Relaxed structures from a DFT study of S substituting for Ni at the Σ9 (221)[1-10] symmetric tilt grain boundary in CsCl-type NiAl

They can include metastable forms and reference structures, such as a clean host or a free molecule. Learned potentials proposed many of the starting structures, and made any amorphous part.

A periodic cell (Al84Ni83S), relaxed in r2SCAN with the first 21 atoms held:
168
Lattice="6.075 6.075 0 -6.075 6.075 0 0 0 27.7289" pbc="T T T"
Al -4.05 4.291 0.31
Al 0 4.291 0.31
Al 4.05 4.291 0.31
Ni 0 2.107 1.282
Ni -4.05 6.519 1.345
Ni 0 6.519 1.345
Ni 4.05 6.519 1.345
Ni -2.025 8.182 1.282
Ni 2.025 8.182 1.282
Ni -2.025 4.365 26.165
Ni 2.025 4.366 26.165
Ni 0 10.44 26.165
Ni -4.05 5.968 26.339
Ni 0 5.968 26.339
Ni 4.05 5.968 26.339
Al -2.025 2.268 27.45
Al 2.025 2.268 27.45
Al 0 8.343 27.45
Al 0 0.327 27.491
Al -2.025 6.402 27.491
Al 2.025 6.402 27.491
Al -2.025 5.584 2.273
Al 2.025 5.583 2.275
Al -0.001 11.659 2.272
Al -2.027 2.74 2.732
Al 2.024 2.742 2.732
Ni -4.052 4.206 2.728
Ni -0.003 4.207 2.728
Ni 4.049 4.207 2.728
Al 0 8.815 2.732
Ni -0.003 1.593 3.646
Ni -2.024 7.668 3.647
Ni 2.024 7.665 3.648
Al -4.051 6.269 3.982
Al -0.001 6.265 3.991
Al 4.049 6.265 3.99
Ni -2.028 4.815 4.516
Ni 2.023 4.817 4.521
Ni 0 10.89 4.516
Al -0.002 3.529 5.02
Al -2.025 9.604 5.02
Al 2.023 9.601 5.02
Ni -2.028 2.175 5.413
Ni 2.023 2.176 5.408
Ni 0 8.25 5.414
Al -0.004 0.814 5.928
Al -2.025 6.888 5.928
Al 2.023 6.885 5.935
Ni -4.052 5.557 6.373
Ni -0.004 5.55 6.394
Ni 4.048 5.551 6.393
Al -2.029 4.196 6.887
Al 2.022 4.194 6.891
Al -0.003 10.271 6.887
Ni -0.008 2.843 7.371
Ni -2.025 8.917 7.37
Ni 2.021 8.917 7.374
Al -4.055 7.591 7.794
Al -0.001 7.586 7.809
Al 4.042 7.587 7.809
Ni -0.012 0.158 8.318
Ni -2.022 6.232 8.318
Ni 2.02 6.219 8.334
Al -4.055 4.884 8.735
Al -0.006 4.87 8.763
Al 4.045 4.87 8.762
Ni -2.034 3.567 9.27
Ni 2.02 3.559 9.277
Ni -0.002 9.642 9.271
Al 2.018 8.214 9.748
Al -0.007 2.148 9.752
Al -2.03 8.223 9.751
Ni -4.056 6.873 10.077
Ni -0.004 6.857 10.108
Ni 4.04 6.857 10.108
Al -2.032 5.622 10.835
Al -0.006 11.698 10.835
Al 2.018 5.605 10.856
Ni -4.056 4.159 11.019
Ni -0.014 4.145 11.073
Ni 4.052 4.145 11.072
Al -2.028 2.81 11.586
Al 2.018 2.815 11.612
Al -0.011 8.885 11.588
Ni -0.012 1.77 12.291
Ni -2.028 7.842 12.291
Ni 2.018 7.843 12.303
Ni 0.013 6.228 12.421
Ni 4.023 6.231 12.421
Ni -4.056 6.252 12.398
Al 2.018 9.987 13.396
Al 0.009 3.857 13.563
Al -2.005 5.814 13.559
Al 2.019 5.791 13.61
Al -2.049 9.932 13.559
Al -0.033 11.892 13.557
Al 0.027 7.897 14.139
Al 4.008 7.903 14.14
Al -4.057 7.868 14.186
Ni -2.031 4.02 15.135
Ni -0.026 10.086 15.121
Ni 2.021 4.028 15.153
Ni -0.054 5.684 15.182
Ni 4.097 5.688 15.178
S -4.075 4.765 15.633
Al 0.047 0.571 16.106
Al 2.025 6.521 16.146
Al -2.071 6.642 16.111
Al -0.009 3.387 16.609
Ni -0.008 7.946 16.601
Ni 4.064 7.946 16.601
Ni -4.047 8.041 16.628
Al -2.016 9.461 16.606
Al 2.036 9.135 17.092
Ni -2.01 4.507 17.577
Ni 2.029 4.501 17.575
Ni 0.005 10.578 17.564
Al -0.019 5.887 17.875
Al 4.078 5.885 17.871
Al -4.046 5.954 18.003
Ni 0.019 1.255 18.379
Ni -2.037 7.33 18.383
Ni 2.029 7.18 18.464
Al -2.017 2.531 18.93
Al 0 8.606 18.928
Al 2.028 2.552 18.954
Ni 0 3.894 19.319
Ni -2.015 9.967 19.311
Ni 2.029 10.01 19.38
Al 2.029 5.218 19.884
Al -2.019 5.273 19.86
Al 0 11.348 19.854
Ni 0.009 6.587 20.293
Ni 4.048 6.584 20.291
Ni -4.047 6.619 20.37
Al -0.007 1.879 20.792
Al 2.028 7.947 20.806
Al -2.014 7.956 20.793
Ni -2.029 3.235 21.279
Ni 2.024 3.212 21.311
Ni 0.008 9.311 21.276
Al -0.001 4.564 21.728
Al 4.053 4.563 21.725
Al -4.049 4.572 21.751
Ni -2.018 5.938 22.255
Ni 2.025 5.923 22.261
Ni -0.007 12.011 22.253
Al -4.05 7.278 22.704
Al 0.005 7.282 22.668
Al 4.046 7.28 22.667
Ni -0.004 2.52 23.187
Ni -2.021 8.596 23.187
Ni 2.026 8.594 23.195
Al -2.024 3.939 23.657
Al 2.025 3.941 23.665
Al 0 10.013 23.655
Ni -0.004 5.296 24.037
Ni 4.053 5.294 24.035
Ni -4.051 5.281 24.051
Al -0.001 0.487 24.758
Al -2.025 6.563 24.758
Al 2.025 6.56 24.756
Ni -4.052 8.037 24.983
Ni -0.003 8.031 24.971
Ni 4.051 8.031 24.971
Al -0.002 3.263 25.524
Al -2.024 9.339 25.523
Al 2.025 9.328 25.53

A slab (Al84Ni83S), relaxed in r2SCAN with the first 21 atoms held:
168
Lattice="6.075 6.075 0 -6.075 6.075 0 0 0 39.63" pbc="T T F"
Ni -2.024 4.349 16.581
Ni 2.026 4.349 16.581
Ni 0.001 10.424 16.581
Ni -4.049 5.957 16.733
Ni 0.001 5.957 16.733
Ni 4.051 5.957 16.733
Al -2.024 2.251 17.849
Al 2.026 2.251 17.849
Al 0.001 8.326 17.849
Al 0.001 0.313 17.891
Al -2.024 6.388 17.891
Al 2.026 6.388 17.891
Al -4.049 4.27 18.435
Al 0.001 4.27 18.435
Al 4.051 4.27 18.435
Ni 0.001 2.087 19.417
Ni -2.024 8.162 19.417
Ni 2.026 8.162 19.417
Ni -4.049 6.499 19.472
Ni 0.001 6.499 19.472
Ni 4.051 6.499 19.472
Al 0.003 0.61 6.496
Al -2.022 6.685 6.496
Al 2.028 6.685 6.496
Ni -4.046 8.02 7.014
Ni 0.004 8.02 7.014
Ni 4.054 8.02 7.013
Al 0.003 3.304 7.236
Al -2.022 9.379 7.236
Al 2.028 9.379 7.236
Ni -2.022 4.577 7.86
Ni 2.028 4.577 7.86
Ni 0.003 10.652 7.86
Al -4.048 5.935 8.208
Al 0.002 5.935 8.208
Al 4.052 5.936 8.208
Ni 0.003 1.225 8.837
Ni -2.022 7.299 8.837
Ni 2.027 7.3 8.837
Al -2.023 2.574 9.283
Al 2.026 2.574 9.283
Al 0.001 8.649 9.283
Ni 0.002 3.94 9.694
Ni -2.023 10.015 9.694
Ni 2.027 10.015 9.694
Al -2.024 5.277 10.21
Al 2.026 5.277 10.21
Al 0.001 11.352 10.21
Ni -4.048 6.618 10.672
Ni 0.002 6.618 10.672
Ni 4.052 6.618 10.672
Al 0.001 1.906 11.177
Al -2.024 7.981 11.177
Al 2.026 7.981 11.177
Ni -2.024 3.257 11.645
Ni 2.026 3.257 11.645
Ni 0.001 9.332 11.645
Al -4.049 4.59 12.102
Al 0.001 4.59 12.102
Al 4.051 4.59 12.102
Ni -2.025 5.953 12.623
Ni 2.025 5.953 12.623
Ni 0 12.028 12.624
Al -4.049 7.306 13.047
Al 0.001 7.306 13.047
Al 4.051 7.306 13.047
Ni 0 2.539 13.568
Ni -2.025 8.614 13.568
Ni 2.025 8.614 13.568
Al -2.024 3.953 14.038
Al 2.026 3.953 14.038
Al 0 10.027 14.038
Ni -4.051 5.316 14.409
Ni -0.001 5.316 14.409
Ni 4.049 5.316 14.409
Al 0 0.491 15.147
Al -2.025 6.566 15.147
Al 2.025 6.566 15.147
Ni -4.051 8.033 15.359
Ni -0.001 8.033 15.359
Ni 4.05 8.033 15.359
Al 0.001 3.279 15.898
Al -2.024 9.354 15.898
Al 2.026 9.354 15.898
Al -2.024 5.573 20.414
Al 2.026 5.572 20.413
Al 0.001 11.647 20.412
Al -2.027 2.723 20.873
Al 2.027 2.723 20.873
Ni -4.052 4.189 20.868
Ni -0.001 4.189 20.866
Ni 4.051 4.189 20.868
Al 0.001 8.794 20.874
Ni 0 1.584 21.794
Ni -2.025 7.652 21.801
Ni 2.025 7.651 21.801
Al 0.001 6.248 22.138
Al -4.05 6.252 22.133
Al 4.052 6.251 22.134
Ni -2.031 4.803 22.665
Ni 2.031 4.803 22.665
Ni 0 10.872 22.658
Al 0.001 3.519 23.168
Al -2.022 9.587 23.172
Al 2.023 9.586 23.172
Ni -2.026 2.158 23.574
Ni 2.025 2.158 23.574
Ni 0 8.222 23.581
Al 0 0.797 24.081
Al -2.025 6.866 24.098
Al 2.026 6.866 24.098
Ni -4.053 5.539 24.535
Ni 0 5.538 24.544
Ni 4.054 5.539 24.536
Al -2.027 4.184 25.046
Al 2.027 4.183 25.046
Al 0 10.25 25.036
Ni -0.001 2.829 25.518
Ni -2.021 8.893 25.531
Ni 2.021 8.892 25.531
Al -4.047 7.569 25.978
Al 0 7.558 25.995
Al 4.046 7.568 25.979
Ni 0.001 0.133 26.468
Ni -2.025 6.205 26.525
Ni 2.025 6.205 26.524
Al -4.053 4.852 26.901
Al 0 4.862 26.917
Al 4.052 4.853 26.902
Ni -2.026 3.563 27.429
Ni 2.026 3.562 27.429
Ni -0.001 9.627 27.422
Al -0.001 2.128 27.885
Al -2.021 8.196 27.925
Al 2.019 8.197 27.924
Ni -4.047 6.805 28.28
Ni -0.001 6.816 28.331
Ni 4.046 6.805 28.282
Al 0 11.682 29.023
Ni -4.04 4.155 29.21
Ni 0.001 4.154 29.218
Ni 4.041 4.155 29.21
Al -2.017 5.619 29.168
Al 2.015 5.618 29.17
Al -2.02 2.749 29.699
Al 2.019 2.748 29.7
Al 0 8.913 29.72
Ni -0.001 1.754 30.398
Ni -1.98 7.912 30.534
Ni 1.979 7.912 30.533
Ni -4.017 6.247 30.636
Ni 4.017 6.247 30.638
Ni 0 6.251 30.693
Al -3.678 3.923 31.58
Al 0.001 3.914 31.637
Al 3.677 3.923 31.58
Al 0 11.962 31.781
Al -2.083 6.178 32.16
Al 2.082 6.179 32.16
Al -4.211 7.93 32.327
Al 4.211 7.931 32.327
Al -0.002 8.068 32.302
Ni -4.202 5.526 33.144
Ni 4.202 5.526 33.144
Ni -1.868 4.068 33.157
Ni 1.868 4.069 33.158
Ni 0 5.748 33.167
S -0.002 10.261 33.494

A slab (Al84Ni83S), relaxed in r2SCAN with the first 21 atoms held:
168
Lattice="6.075 6.075 0 -6.075 6.075 0 0 0 39.63" pbc="T T F"
Ni -2.024 4.349 16.581
Ni 2.026 4.349 16.581
Ni 0.001 10.424 16.581
Ni -4.049 5.957 16.733
Ni 0.001 5.957 16.733
Ni 4.051 5.957 16.733
Al -2.024 2.251 17.849
Al 2.026 2.251 17.849
Al 0.001 8.326 17.849
Al 0.001 0.313 17.891
Al -2.024 6.388 17.891
Al 2.026 6.388 17.891
Al -4.049 4.27 18.435
Al 0.001 4.27 18.435
Al 4.051 4.27 18.435
Ni 0.001 2.087 19.417
Ni -2.024 8.162 19.417
Ni 2.026 8.162 19.417
Ni -4.049 6.499 19.472
Ni 0.001 6.499 19.472
Ni 4.051 6.499 19.472
Al 0.002 0.609 6.496
Al -2.023 6.684 6.496
Al 2.027 6.684 6.496
Ni -4.048 8.019 7.013
Ni 0.002 8.019 7.013
Ni 4.052 8.019 7.013
Al 0.001 3.303 7.236
Al -2.023 9.378 7.236
Al 2.026 9.378 7.236
Ni -2.023 4.576 7.86
Ni 2.027 4.576 7.86
Ni 0.002 10.651 7.86
Al -4.049 5.935 8.208
Al 0.001 5.935 8.208
Al 4.051 5.935 8.208
Ni 0.001 1.224 8.837
Ni -2.024 7.299 8.837
Ni 2.026 7.299 8.837
Al -2.025 2.573 9.283
Al 2.025 2.573 9.283
Al 0 8.648 9.283
Ni 0.001 3.939 9.694
Ni -2.024 10.014 9.694
Ni 2.026 10.014 9.694
Al -2.025 5.276 10.21
Al 2.025 5.276 10.21
Al 0 11.351 10.21
Ni -4.049 6.617 10.672
Ni 0.001 6.617 10.672
Ni 4.051 6.617 10.672
Al 0 1.906 11.177
Al -2.025 7.981 11.177
Al 2.025 7.981 11.177
Ni -2.025 3.256 11.645
Ni 2.025 3.257 11.645
Ni 0 9.331 11.645
Al -4.05 4.59 12.102
Al 0 4.59 12.102
Al 4.05 4.59 12.102
Ni -2.026 5.953 12.623
Ni 2.024 5.953 12.623
Ni -0.001 12.028 12.623
Al -4.05 7.306 13.047
Al 0 7.305 13.047
Al 4.05 7.305 13.047
Ni -0.001 2.539 13.568
Ni -2.026 8.614 13.568
Ni 2.024 8.614 13.568
Al -2.025 3.952 14.038
Al 2.025 3.952 14.038
Al 0 10.027 14.038
Ni -4.052 5.315 14.409
Ni -0.002 5.315 14.409
Ni 4.048 5.315 14.409
Al -0.001 0.491 15.147
Al -2.025 6.566 15.147
Al 2.024 6.565 15.147
Ni -4.051 8.033 15.359
Ni -0.001 8.033 15.359
Ni 4.049 8.033 15.359
Al 0 3.278 15.898
Al -2.024 9.353 15.898
Al 2.025 9.354 15.898
Al -2.025 5.571 20.412
Al 2.026 5.574 20.411
Al 0.001 11.646 20.412
Al -2.024 2.722 20.872
Al 2.025 2.721 20.871
Ni -4.051 4.189 20.87
Ni 0.001 4.19 20.867
Ni 4.048 4.19 20.867
Al -0.001 8.797 20.872
Ni 0.002 1.576 21.797
Ni -2.027 7.652 21.797
Ni 2.025 7.656 21.797
Al -4.05 6.249 22.138
Al 0 6.252 22.132
Al 4.051 6.252 22.132
Ni -2.026 4.802 22.665
Ni 2.025 4.803 22.66
Ni 0.001 10.877 22.665
Al -0.001 3.512 23.165
Al -2.024 9.587 23.165
Al 2.025 9.588 23.173
Ni -2.025 2.155 23.571
Ni 2.025 2.156 23.572
Ni -0.001 8.23 23.572
Al 0.002 0.793 24.091
Al -2.027 6.868 24.091
Al 2.025 6.869 24.089
Ni -4.05 5.533 24.545
Ni -0.001 5.534 24.53
Ni 4.051 5.533 24.53
Al -2.026 4.178 25.048
Al 2.024 4.184 25.036
Al 0 10.252 25.048
Ni 0.004 2.826 25.517
Ni -2.031 8.902 25.517
Ni 2.025 8.894 25.532
Al -4.051 7.563 25.987
Al -0.004 7.562 25.974
Al 4.053 7.561 25.974
Ni 0.007 0.129 26.5
Ni -2.031 6.204 26.5
Ni 2.025 6.208 26.495
Al -4.051 4.858 26.927
Al -0.007 4.861 26.915
Al 4.056 4.862 26.915
Ni -2.027 3.542 27.438
Ni 2.025 3.582 27.411
Ni 0.001 9.618 27.438
Al 0.004 2.127 27.885
Al -2.031 8.202 27.885
Al 2.023 8.195 27.903
Ni -4.051 6.826 28.34
Ni -0.007 6.838 28.298
Ni 4.055 6.838 28.297
Al -2.025 5.575 29.047
Al -0.002 11.65 29.047
Al 2.024 5.603 29.072
Ni -4.05 4.115 29.228
Ni -0.008 4.122 29.228
Ni 4.058 4.122 29.228
Al 2.024 2.842 29.681
Al -2.016 2.781 29.752
Al -0.011 8.856 29.752
Ni 0.039 1.686 30.371
Ni -2.066 7.761 30.371
Ni 2.023 7.823 30.434
Ni 0.006 6.182 30.611
Ni 4.044 6.182 30.61
Ni -4.049 6.137 30.683
Al -0.016 3.76 31.692
Al -2.01 9.835 31.692
Al 2.025 9.961 31.691
Al -2.039 5.854 31.891
Al 0.014 11.927 31.89
Al 2.026 5.998 31.98
Al -4.052 7.947 32.133
Al -0.059 7.856 32.276
Al 4.11 7.856 32.277
Ni 2.023 3.983 33.116
Ni -0.038 5.561 33.112
Ni 4.089 5.56 33.113
Ni -2.101 3.928 33.225
Ni 0.077 10.002 33.225
S 2.026 9.867 34.103

A slab (Al84Ni83S), relaxed in r2SCAN with the first 21 atoms held:
168
Lattice="6.075 6.075 0 -6.075 6.075 0 0 0 39.63" pbc="T T F"
Ni -2.024 4.349 16.581
Ni 2.026 4.349 16.581
Ni 0.001 10.424 16.581
Ni -4.049 5.957 16.733
Ni 0.001 5.957 16.733
Ni 4.051 5.957 16.733
Al -2.024 2.251 17.849
Al 2.026 2.251 17.849
Al 0.001 8.326 17.849
Al 0.001 0.313 17.891
Al -2.024 6.388 17.891
Al 2.026 6.388 17.891
Al -4.049 4.27 18.435
Al 0.001 4.27 18.435
Al 4.051 4.27 18.435
Ni 0.001 2.087 19.417
Ni -2.024 8.162 19.417
Ni 2.026 8.162 19.417
Ni -4.049 6.499 19.472
Ni 0.001 6.499 19.472
Ni 4.051 6.499 19.472
S -0.373 10.006 5.794
Al -0.027 0.559 6.452
Al -2.082 6.635 6.491
Al 2.076 6.635 6.503
Ni -4.098 7.962 7.007
Ni 0.05 8.049 6.958
Ni 4.075 7.97 7.012
Al -0.007 3.297 7.231
Al -2.14 9.379 7.179
Al 2.094 9.339 7.285
Ni -2.023 4.564 7.845
Ni 1.997 4.57 7.869
Ni 0.04 10.645 7.907
Al -0.014 5.946 8.188
Al -4.051 5.929 8.254
Al 4.027 5.937 8.281
Ni -0.011 1.209 8.804
Ni -2.032 7.324 8.798
Ni 1.986 7.307 8.831
Al -2.032 2.567 9.286
Al 1.999 2.564 9.279
Al -0.022 8.639 9.299
Ni -0.013 3.944 9.687
Ni -2.05 9.996 9.668
Ni 2.009 10.011 9.702
Al -2.035 5.284 10.198
Al 2.01 5.276 10.215
Al -0.018 11.347 10.235
Ni -4.058 6.625 10.683
Ni -0.012 6.611 10.678
Ni 4.035 6.626 10.687
Al -0.012 1.901 11.169
Al -2.03 7.977 11.169
Al 2.011 7.978 11.181
Ni 2.021 3.248 11.637
Ni -2.037 3.259 11.634
Ni -0.01 9.323 11.674
Al -4.058 4.589 12.105
Al -0.007 4.583 12.102
Al 4.042 4.586 12.096
Ni -2.03 5.946 12.617
Ni 2.019 5.946 12.626
Ni -0.007 12.027 12.634
Al -4.052 7.303 13.05
Al -0.005 7.295 13.053
Al 4.043 7.309 13.051
Ni 0 2.534 13.565
Ni -2.025 8.611 13.567
Ni 2.016 8.611 13.575
Al -2.028 3.948 14.034
Al 2.022 3.947 14.035
Al -0.004 10.029 14.047
Ni -4.051 5.314 14.412
Ni -0.005 5.307 14.411
Ni 4.042 5.313 14.409
Al -0.003 0.491 15.149
Al -2.026 6.563 15.146
Al 2.021 6.563 15.148
Ni -4.049 8.031 15.359
Ni -0.004 8.033 15.362
Ni 4.044 8.032 15.359
Al 0 3.273 15.898
Al -2.026 9.352 15.899
Al 2.025 9.351 15.902
Al -2.024 5.57 20.412
Al 2.026 5.57 20.412
Al 0.001 11.648 20.412
Al -2.025 2.721 20.874
Al 2.025 2.721 20.874
Ni -4.051 4.189 20.867
Ni -0.001 4.188 20.868
Ni 4.049 4.189 20.866
Al 0 8.796 20.873
Ni -0.001 1.579 21.799
Ni -2.026 7.65 21.796
Ni 2.024 7.65 21.796
Al -4.051 6.249 22.135
Al 0 6.248 22.136
Al 4.051 6.249 22.135
Ni -2.025 4.799 22.662
Ni 2.024 4.8 22.663
Ni -0.001 10.871 22.659
Al -0.001 3.512 23.172
Al -2.027 9.585 23.167
Al 2.025 9.585 23.167
Ni -2.025 2.152 23.577
Ni 2.023 2.152 23.578
Ni -0.002 8.228 23.571
Al -0.001 0.79 24.093
Al -2.027 6.865 24.091
Al 2.024 6.866 24.091
Ni -4.052 5.532 24.535
Ni -0.002 5.536 24.54
Ni 4.049 5.532 24.535
Al -2.024 4.179 25.045
Al 2.021 4.18 25.045
Al -0.002 10.253 25.039
Ni -0.002 2.823 25.533
Ni -2.031 8.897 25.52
Ni 2.027 8.898 25.521
Al -4.053 7.557 25.982
Al -0.002 7.566 25.976
Al 4.048 7.556 25.983
Ni -0.002 0.122 26.502
Ni -2.024 6.207 26.503
Ni 2.02 6.206 26.505
Al -4.047 4.855 26.91
Al -0.003 4.865 26.921
Al 4.041 4.855 26.909
Ni -2.019 3.546 27.43
Ni 2.014 3.546 27.43
Ni -0.003 9.637 27.423
Al -0.004 2.107 27.905
Al -2.033 8.203 27.891
Al 2.026 8.203 27.891
Ni -4.05 6.811 28.31
Ni 4.043 6.809 28.311
Ni -0.004 6.851 28.307
Al -2.024 5.586 29.087
Al 2.017 5.586 29.088
Al -0.003 11.666 29.088
Ni -4.037 4.134 29.213
Ni -0.002 4.112 29.211
Ni 4.033 4.135 29.213
Al -2.014 2.777 29.739
Al 2.008 2.777 29.739
Al -0.003 8.918 29.728
Ni -0.004 1.699 30.44
Ni -2.008 7.82 30.377
Ni 2.001 7.821 30.379
Ni -0.002 6.183 30.6
Ni -4.071 6.188 30.656
Ni 4.066 6.187 30.657
Al -2.161 9.885 31.649
Al 2.157 9.886 31.648
Al -0.002 3.845 31.656
Al -2.005 6.052 31.957
Al 2 6.053 31.959
Al -0.002 11.898 32.023
Al -0.005 7.957 32.224
Al -4.151 7.908 32.323
Al 4.145 7.908 32.323
Ni -1.969 4.048 33.124
Ni 1.962 4.048 33.124
Ni -3.967 5.617 33.122
Ni 3.964 5.617 33.122
Ni -0.002 5.666 33.14
